Relaxed structures: amorphous Nb53Ga33Ti14 oxide

A learned potential made each cell by melting and quenching, and DFT then relaxed it at 0 K.

A cell of the glass, with its volume free (Ga11Nb17O67Ti4), relaxed in r2SCAN+rVV10:
99
Lattice="10.685 0 0 0 10.685 0 0 0 10.685" pbc="T T T"
Nb 1.986 1.39 0.02
O 7.586 4.598 0.089
O 3.05 10.469 0.114
Ti 5.022 0.76 0.163
O 1.271 6.511 0.208
Ga 7.646 2.645 0.271
O 3.084 4.942 0.464
O 0.492 0.236 0.776
O 8.816 9.663 0.757
Nb 4.489 3.962 1.04
O 9.326 6.725 1.039
Ga 8.03 8.016 0.974
O 3.718 1.991 1.117
Nb 3.478 8.944 1.251
Ga 8.998 4.906 1.391
O 8.956 2.979 1.536
O 6.165 2.285 1.557
O 1.374 2.399 1.643
O 1.622 8.609 1.567
O 5.048 10.236 1.597
O 5.601 5.333 1.721
Nb 0.619 6.693 1.958
O 0.048 4.899 2.157
O 6.826 7.777 2.381
Ga 10.418 2.544 2.544
O 2.401 0.018 2.737
O 4.236 8.079 2.765
Nb 0.58 9.978 2.827
O 3.475 3.791 2.855
O 7.964 5.209 3.029
O 10.335 8.187 2.979
O 10.195 0.758 3.086
Nb 2.9 1.873 3.14
O 2.028 6.404 3.137
Ti 6.373 6.108 3.162
Ga 6.235 1.567 3.284
Nb 5.615 9.025 3.748
O 6.689 10.525 3.713
O 4.492 1.492 3.909
Ga 3.04 5.173 4.02
O 10.028 3.404 4.188
O 4.893 5.531 4.243
O 1.693 2.287 4.445
O 6.856 2.671 4.624
O 0.842 9.568 4.642
Ga 8.831 4.825 4.688
O 10.002 6.229 4.863
O 6.321 7.579 4.889
O 8.652 8.862 4.967
O 4.3 9.372 5.037
Nb 10.32 8.054 5.117
O 1.924 4.651 5.463
O 7.155 5.094 5.543
Nb 0.446 3.127 5.788
Ti 5.455 5.9 6.069
O 1.431 7.568 6.091
O 3.787 6.67 6.195
Ti 3.004 8.681 6.221
O 0.118 1.441 6.372
Nb 6.894 3.136 6.399
O 9.098 3.742 6.409
Ga 7.617 8.222 6.393
O 5.104 4.193 6.76
Ga 2.176 5.893 6.838
O 7.845 1.489 6.885
O 2.247 10.074 6.887
O 9.468 8.009 7.014
O 2.667 2.299 7.101
O 6.54 6.97 7.436
O 6.602 9.477 7.398
Ga 1.506 0.888 7.455
O 5.605 1.977 7.542
O 0.493 3.86 7.621
O 3.982 8.474 7.839
Nb 6.972 0.5 8.221
O 7.345 4.153 8.174
Nb 3.945 3.01 8.251
O 3.043 4.815 8.258
O 1.131 6.318 8.347
Nb 9.436 3.96 8.481
Ga 10.233 7.227 8.462
O 8.956 5.907 8.704
O 8.671 10.588 8.81
Nb 5.394 8.243 8.917
O 0.843 0.762 9.155
O 5.206 6.171 9.247
O 3.856 1.385 9.349
Nb 6.956 5.703 9.297
O 8.957 2.498 9.461
O 10.646 8.603 9.585
O 5.61 10.037 9.58
O 2.162 3.044 9.71
Nb 1.66 4.989 9.765
O 6.68 1.371 10.003
O 5.038 3.606 9.961
O 7.202 7.577 10.007
O 10.562 4.449 10.056
Nb 10.008 10.201 10.093
O 4.241 8.022 10.553

A cell of the glass, with its volume free (Ga11Nb17O69Ti5), relaxed in r2SCAN+rVV10:
102
Lattice="11.2299 0 0 0 11.2299 0 0 0 11.2299" pbc="T T T"
O 1.184 3.508 0.141
Ga 10.968 9.949 0.072
O 1.016 6.326 0.236
O 1.403 9.233 0.205
O 10.97 0.672 0.513
Nb 2.384 7.781 0.625
O 3.764 6.011 0.731
Nb 9.14 1.238 0.816
O 4.109 8.747 0.767
Ga 1.167 1.837 0.972
O 5.303 0.169 1.06
O 9.766 4.945 1.059
Nb 0.405 4.92 1.252
O 6.919 8.935 1.263
O 8.273 11.011 1.352
O 2.675 1.056 1.518
Ti 5.195 4.775 1.484
Ti 8.066 5.741 1.527
O 6.934 4.062 1.73
O 4.222 3.195 1.823
Nb 5.317 9.608 1.806
O 10.511 9.655 2.02
Nb 8.773 9.142 2.128
O 9.016 2.429 2.196
O 6.183 6.38 2.163
Nb 4.344 1.172 2.343
O 0.419 2.778 2.446
O 2.164 7.607 2.437
O 1.991 4.936 2.494
O 8.859 7.19 2.523
O 0.034 6.174 2.838
O 6.194 1.769 3.046
O 4.209 10.74 3.228
Ga 3.133 3.798 3.411
O 4.516 5.074 3.374
Nb 7.487 3.021 3.469
O 8.412 4.937 3.48
O 5.323 8.591 3.554
Ti 5.309 6.684 3.778
O 8.116 9.627 3.788
O 11.157 0.38 4.038
Ti 10.867 2.126 3.987
Nb 1.904 6.367 4.011
Nb 9.847 5.975 4.094
O 3.362 2.188 4.274
O 8.944 2.15 4.597
O 3.527 7.3 4.595
O 10.597 4.435 4.725
O 6.676 3.55 5.017
O 2.315 4.79 4.976
O 0.455 7.092 5.007
Nb 4.115 9.357 5.116
O 2.354 9.951 5.115
O 6.399 6.468 5.173
O 0.813 2.484 5.339
Ga 0.594 10.476 5.312
Ga 7.336 10.079 5.398
O 5.562 10.531 5.405
O 9.208 6.71 5.83
O 10.588 9.289 6.133
Nb 2.81 2.558 6.203
O 8.606 11.113 6.234
Ga 8.65 1.747 6.398
Ga 0.041 3.954 6.48
O 7.293 8.639 6.562
Nb 7.508 6.846 6.677
O 4.382 3.356 6.76
Ga 6.201 3.583 6.8
O 4.282 8.637 6.828
O 0.523 0.052 7.018
O 9.613 3.327 7.019
Nb 0.011 7.456 6.987
O 2.892 0.999 7.118
O 0.041 5.651 7.291
O 1.661 8.006 7.448
O 1.525 3.346 7.49
O 6.798 5.191 7.489
O 7.32 2.336 7.561
Nb 9.842 10.417 7.781
O 9.635 1.062 8.14
Ga 3.227 8.44 8.307
O 10.225 8.244 8.385
Nb 1.665 0.121 8.569
O 7.85 7.07 8.666
Nb 9.085 2.869 8.911
O 8.424 9.985 8.858
O 5.244 6.482 8.965
O 2.937 10.124 8.992
Ga 1.367 3.353 9.407
O 10.722 3.464 9.443
O 2.871 4.422 9.404
O 0.017 10.504 9.381
O 8.005 4.237 9.541
Ti 6.885 5.648 9.576
Ga 8.775 8.321 9.628
O 1.765 1.54 9.75
O 2.993 7.415 9.847
Nb 3.958 5.696 10.074
O 8.45 1.783 10.444
O 5.548 4.72 10.763
O 7.677 6.399 11.127
O 9.474 8.798 11.215

A cell of the glass, with its volume free (Ga10Nb18O70Ti5), relaxed in r2SCAN+rVV10:
103
Lattice="11.1957 0 0 0 11.1957 0 0 0 11.1957" pbc="T T T"
O 1.466 0.145 0.08
Nb 9.242 3.163 0.298
O 7.386 2.6 0.408
O 7.498 7.675 0.374
O 5.359 0.776 0.467
Nb 4.414 9.829 0.781
O 10.101 7.281 0.909
O 3.665 8.142 0.898
O 10.54 9.937 1.139
O 8.62 4.846 1.258
Ga 1.872 0.818 1.695
O 1.894 2.639 1.715
O 5.934 9.58 1.711
Nb 6.136 2.061 1.782
O 10.197 2.715 1.759
Ga 7.192 8.287 2.101
O 3.427 10.906 2.087
O 4.762 3.174 2.239
O 0.378 5.234 2.168
Nb 9.826 5.896 2.156
Ti 0.962 3.617 2.922
O 6.005 7.167 2.935
O 8.647 9.056 2.898
O 9.37 0.493 2.99
Nb 10.251 9.977 2.964
O 0.895 11.116 2.967
O 7.517 2.56 3.069
O 5.714 0.692 3.151
O 2.976 6.976 3.294
O 0.302 8.377 3.386
Nb 9.283 2.263 3.675
O 9.08 6.572 3.727
O 9.765 4.164 3.833
O 0.25 2.201 3.945
Ga 3.834 3.203 3.893
O 2.326 4.164 3.938
Nb 4.3 11.088 4.009
O 3.009 1.395 4.146
O 4.6 9.288 4.124
Nb 4.669 7.174 4.186
Nb 1.376 7.263 4.41
O 4.854 5.363 4.738
Nb 1.112 0.621 4.846
O 0.332 5.856 4.876
O 10.731 10.678 5.001
O 5.11 2.906 5.185
Nb 9.539 5.476 5.393
O 2.484 10.462 5.412
O 9.181 1.744 5.473
O 3.064 7.562 5.648
O 7.686 10.329 5.557
O 7.627 5.13 5.683
O 5.983 7.79 5.688
O 5.188 0.104 5.829
O 0.767 8.261 6.015
Nb 5.941 4.509 6.117
Ga 9.259 11.08 6.178
O 0.791 1.618 6.35
Nb 6.237 9.484 6.377
O 10.001 4.146 6.595
O 9.756 6.958 6.583
Ti 2.561 9.036 6.62
Nb 5.039 1.689 6.997
Ga 10.459 2.445 7.051
O 3.385 2.478 7.151
O 9.746 9.565 7.235
O 6.415 2.921 7.251
O 4.296 9.278 7.382
O 5.16 5.319 7.534
Nb 10.765 8.162 7.636
O 9.733 0.882 7.755
O 7.049 9.34 7.993
O 1.497 8.986 8.147
O 1.861 0.523 8.505
O 0.379 3.09 8.525
O 0.353 6.391 8.51
O 4.986 0.76 8.57
Ti 2.154 2.376 8.559
O 2.451 4.375 8.836
Ga 4.592 8.702 9.119
O 6.075 7.325 9.197
O 7.593 0.843 9.309
Ga 4.894 5.884 9.26
Nb 0.657 4.886 9.416
O 3.509 7.173 9.422
O 9.408 7.805 9.358
Ti 9.264 0.285 9.492
O 10.818 10.123 9.588
Nb 1.54 10.391 9.738
Nb 7.615 8.361 9.874
Ga 6.045 0.336 10.006
O 3.408 9.867 10.147
O 2.792 2.336 10.26
O 5.819 9.656 10.286
O 10.299 4.404 10.433
O 9.863 1.63 10.503
O 8.538 9.922 10.515
Ga 3.187 4.06 10.686
O 4.827 4.752 10.657
O 1.044 8.398 10.745
O 1.825 5.449 11.019
Ga 2.466 7.236 10.97
Ti 10.413 8.715 10.989

A cell of the glass, with its volume free (Ga11Nb17O67Ti4), relaxed in r2SCAN+rVV10:
99
Lattice="11.1382 0 0 0 11.1382 0 0 0 11.1382" pbc="T T T"
O 2.68 4.796 0.002
O 4.092 7.474 0.029
Ga 7.085 0.901 0.055
O 2.227 1.224 0.287
O 1.029 6.975 0.34
Ga 1.698 10.675 0.394
O 9.114 7.789 0.738
Nb 2.985 2.835 0.763
Ga 10.82 8.398 0.754
Ga 0.944 5.056 0.916
Nb 2.66 7.794 1.007
O 0.2 10.134 1.253
O 2.782 9.602 1.72
O 8.921 3.241 1.795
O 1.689 3.511 1.825
O 6.991 1.22 1.858
O 4.336 2.389 1.947
O 0.013 5.526 2.521
O 0.668 8.143 2.545
O 8.202 5.996 2.598
O 2.913 6.766 2.595
Ga 9.489 4.734 2.737
Nb 8.035 2.179 3.008
O 1.173 0.632 3.066
Nb 1.466 9.913 3.287
O 9.388 0.893 3.357
O 5.755 7.44 3.355
O 4.436 4.614 3.51
O 8.705 8.634 3.458
Ti 4.706 2.907 3.698
O 6.615 3.251 3.834
Ga 4.325 6.377 3.772
Nb 7.543 7.198 3.819
Nb 0.891 6.729 3.93
Ti 10.909 0.987 4.224
O 3.047 10.596 4.236
O 9.062 3.802 4.306
O 11.031 10.085 4.39
O 0.338 2.796 4.453
O 2.002 8.266 4.616
O 3.093 2.577 4.704
O 5.132 1.214 4.757
O 1.788 5.29 4.777
O 10.53 7.056 4.865
Ga 9.719 8.815 5.014
O 7.535 5.822 5.2
Ti 7.618 4.026 5.414
O 7.85 1.765 5.524
Nb 3.335 0.76 5.582
Nb 1.475 3.584 5.65
O 4.085 6.556 5.653
O 7.836 8.313 5.704
O 5.005 8.994 5.94
O 10.44 0.921 6.046
Ga 3.227 8.508 5.994
O 5.743 4.169 6.163
Ga 6.252 1.202 6.313
O 1.848 1.752 6.605
O 2.697 10.348 6.695
O 10.266 9.057 6.769
O 0.326 4.127 6.948
Nb 6.585 8.893 6.936
O 6.809 10.698 6.912
Ti 9.187 1.659 7.011
O 4.5 1.005 7.107
O 8.348 3.499 7.132
Nb 4.863 5.5 7.069
O 3.271 4.315 7.285
O 2.367 8.087 7.637
O 5.856 7.14 7.718
O 6.344 2.099 8.116
O 8.915 0.314 8.212
Ga 1.169 1.402 8.328
Nb 9.984 9.898 8.338
O 10.439 2.315 8.435
O 8.068 8.911 8.537
Nb 2.704 9.627 8.598
O 0.579 10.793 8.625
O 6.082 4.764 8.788
Nb 7.456 3.638 8.927
O 1.075 5.566 8.944
O 3.939 6.097 8.902
O 4.509 9.227 8.89
O 2.953 0.55 8.984
Nb 10.808 4.149 9.031
Nb 4.646 1.487 9.061
O 1.554 3.038 9.18
Nb 2.668 4.68 9.166
O 9.037 4.773 9.157
Ga 5.072 7.497 9.516
O 10.203 8.901 9.944
O 4.023 3.023 9.976
O 5.442 0.548 10.382
O 7.516 2.533 10.434
O 2.086 9.254 10.41
O 6.624 7.618 10.477
Nb 8.129 8.651 10.525
O 10.95 4.234 10.874
O 7.877 10.402 11.047

A cell of the glass, with its volume free (Ga11Nb17O69Ti5), relaxed in r2SCAN+rVV10:
102
Lattice="11.2233 0 0 0 11.2233 0 0 0 11.2233" pbc="T T T"
O 2.665 6.755 0.047
Ga 10.72 3.794 0.148
O 6.835 9.094 0.098
O 8.374 11.029 0.328
Ga 4.102 0.902 0.424
Ga 7.159 1.283 0.37
O 6.49 5.727 0.355
Ti 4.666 6.211 0.49
O 0.251 8.339 0.593
O 1.901 3.631 0.748
Ti 10.381 6.978 0.785
Ga 2.036 8.359 0.844
O 10.735 0.508 0.927
Nb 7.618 4.383 1.052
O 4.388 10.375 1.133
O 4.764 7.971 1.233
O 8.3 2.417 1.382
O 4.223 2.374 1.475
O 9.108 5.335 1.713
O 9.023 8.128 1.669
Nb 7.991 9.622 1.671
O 10.635 3.249 1.96
O 4.049 5.303 2.022
O 6.406 0.766 2.099
Ga 9.737 1.509 2.216
Nb 3.11 3.686 2.202
O 0.21 6.172 2.186
O 2.53 8.878 2.514
O 6.547 4.18 2.561
Nb 4.338 9.091 2.794
O 8.959 10.918 2.771
O 6.529 9.492 2.898
Nb 10.694 4.832 3.172
O 1.366 4.307 3.326
Nb 6.085 0.414 3.829
O 3.165 2.832 3.927
O 4.435 10.716 3.897
O 4.6 7.636 4.019
O 9.979 1.488 4.08
O 8.624 4.186 4.195
O 5.979 2.183 4.41
Ti 6.719 3.879 4.353
O 10.329 6.43 4.395
O 9.78 9.241 4.561
Nb 9.366 11.108 4.816
Ti 1.695 3.3 4.937
O 7.546 7.545 5.047
O 10.96 3.992 5.145
O 5.691 5.211 5.128
O 7.52 11.196 5.105
Nb 9.438 7.606 5.428
Nb 5.754 7.406 5.499
O 1.152 1.631 5.564
Nb 9.283 4.167 6.069
O 2.311 4.358 6.197
O 5.372 9.04 6.175
O 7.348 3.628 6.275
O 10.366 11.215 6.425
O 2.224 10.366 6.515
O 9.055 5.844 6.632
Nb 1.023 0.408 6.947
Ga 5.953 4.667 7.02
O 10.189 8.155 7.031
O 4.694 0.48 7.082
Ga 4.038 9.947 7.135
O 5.634 6.54 7.255
O 3.214 8.375 7.723
O 9.456 3.249 7.798
Ga 2.791 4.4 7.9
O 2.236 1.502 7.954
O 4.57 3.922 7.978
O 6.563 2.141 8.498
O 7.87 7.927 8.503
Ti 5.254 0.844 8.709
O 6.941 4.905 8.785
O 2.395 5.956 8.808
Ga 6.496 6.818 8.933
Nb 9.699 8.217 8.941
O 0.366 0.355 9.026
O 0.572 8.128 9.046
O 4.962 10.092 8.951
Nb 8.088 3.243 9.094
Nb 2.357 7.799 9.193
O 1.881 3.638 9.323
O 9.704 9.918 9.628
O 4.032 1.919 9.75
Nb 1.694 1.751 9.763
Ga 5.069 3.514 9.794
O 8.638 1.536 9.867
O 5.108 7.456 9.987
O 9.515 7.03 10.338
Nb 10.075 0.428 10.448
O 11.105 2.299 10.361
O 8.944 4.088 10.584
O 4.086 4.808 10.61
Ga 2.014 5.055 10.648
O 2.946 9.119 10.564
O 5.746 0.359 10.694
Nb 5.119 9.39 10.781
O 6.573 3.092 10.877
O 0.172 5.426 10.944
O 2.325 0.703 11.144

A cell of the glass, with its volume free (Ga11Nb17O67Ti4), relaxed in r2SCAN+rVV10:
99
Lattice="11.0455 0 0 0 11.0455 0 0 0 11.0455" pbc="T T T"
Nb 8.054 2.152 0.039
O 8.368 0.14 0.124
Nb 0.61 1.499 0.096
O 1.932 2.937 0.176
O 4.091 0.292 0.447
O 4.77 6.978 0.395
O 2.364 8.217 0.855
Nb 0.696 9.118 1.045
O 7.26 8.694 1.099
Nb 6.654 6.584 1.225
O 4.596 2.755 1.313
O 1.889 5.744 1.309
Nb 3.254 4.123 1.442
Nb 0.049 5.764 1.386
O 6.535 4.816 1.506
O 10.262 4.067 1.749
O 7.499 2.273 1.789
O 10.819 7.547 1.828
O 0.243 1.632 1.9
Nb 4.57 0.955 2.11
Nb 3.561 7.313 2.226
O 4.173 5.383 2.425
O 5.345 7.754 2.536
O 5.985 10.785 2.498
O 0.871 9.955 2.658
Ga 6.405 3.423 2.767
O 2.09 3.478 2.807
O 2.894 0.794 2.93
Ti 0.28 3.208 2.997
O 7.574 6.97 3.017
O 3.347 9.105 2.994
Nb 6.881 9.152 3.036
O 8.674 9.446 3.407
O 0.27 5.431 3.489
O 5.121 2.276 3.636
O 2.622 6.787 3.869
Nb 2.37 10.322 4.014
O 7.116 4.287 4.176
O 6.061 8.968 4.639
O 10.814 2.942 4.671
Ga 7.57 6.164 4.696
O 0.17 8.197 4.686
Nb 1.035 6.53 4.801
O 4.143 0.003 4.957
Ti 9.497 9.212 5.081
Ga 4.344 1.797 5.304
O 1.04 10.766 5.395
O 9.122 5.364 5.474
O 2.893 9.051 5.501
O 8.442 7.868 5.748
O 8.864 10.76 5.657
Ga 4.698 9.449 5.766
O 8.484 2.826 6.005
Ga 6.815 3.772 5.973
O 6.273 5.737 5.978
O 0.672 5.11 6.092
O 2.664 1.98 6.176
Nb 10.078 4.008 6.166
O 5.69 2.339 6.348
Ti 1.177 9.152 6.587
Ga 8.906 1.175 6.699
O 1.599 7.319 6.721
O 10.447 9.094 6.946
O 10.695 1.688 7.05
Nb 1.416 1.09 7.213
O 5.734 9.198 7.216
Ga 9.038 7.885 7.581
Ga 6.208 5.79 7.808
O 1.763 10.378 7.822
O 7.579 0.919 7.927
O 6.759 4.004 7.95
O 9.78 4.213 8.08
Ga 0.96 6.231 8.086
Ti 6.694 10.314 8.2
Ga 5.938 2.248 8.306
O 7.834 6.518 8.326
O 5.093 0.461 8.403
O 1.694 4.562 8.351
O 10.272 6.745 8.375
O 4.691 6.478 8.527
O 4.228 3.038 8.59
O 8.324 9.254 8.701
O 1.662 1.767 9.011
Nb 2.713 3.505 9.399
Nb 9.035 5.365 9.427
O 1.886 6.967 9.52
O 3.717 9.046 9.542
Nb 3.66 7.249 9.845
Ga 4.579 10.603 9.919
O 6.329 9.884 9.984
O 6.528 2.032 10.148
O 10.041 1.925 10.435
O 8.372 3.944 10.443
O 3.504 4.782 10.631
O 10.51 5.656 10.637
Nb 8.257 9.446 10.694
O 7.881 6.574 10.887
O 10.049 9.03 11.013
O 1.042 10.718 11.024
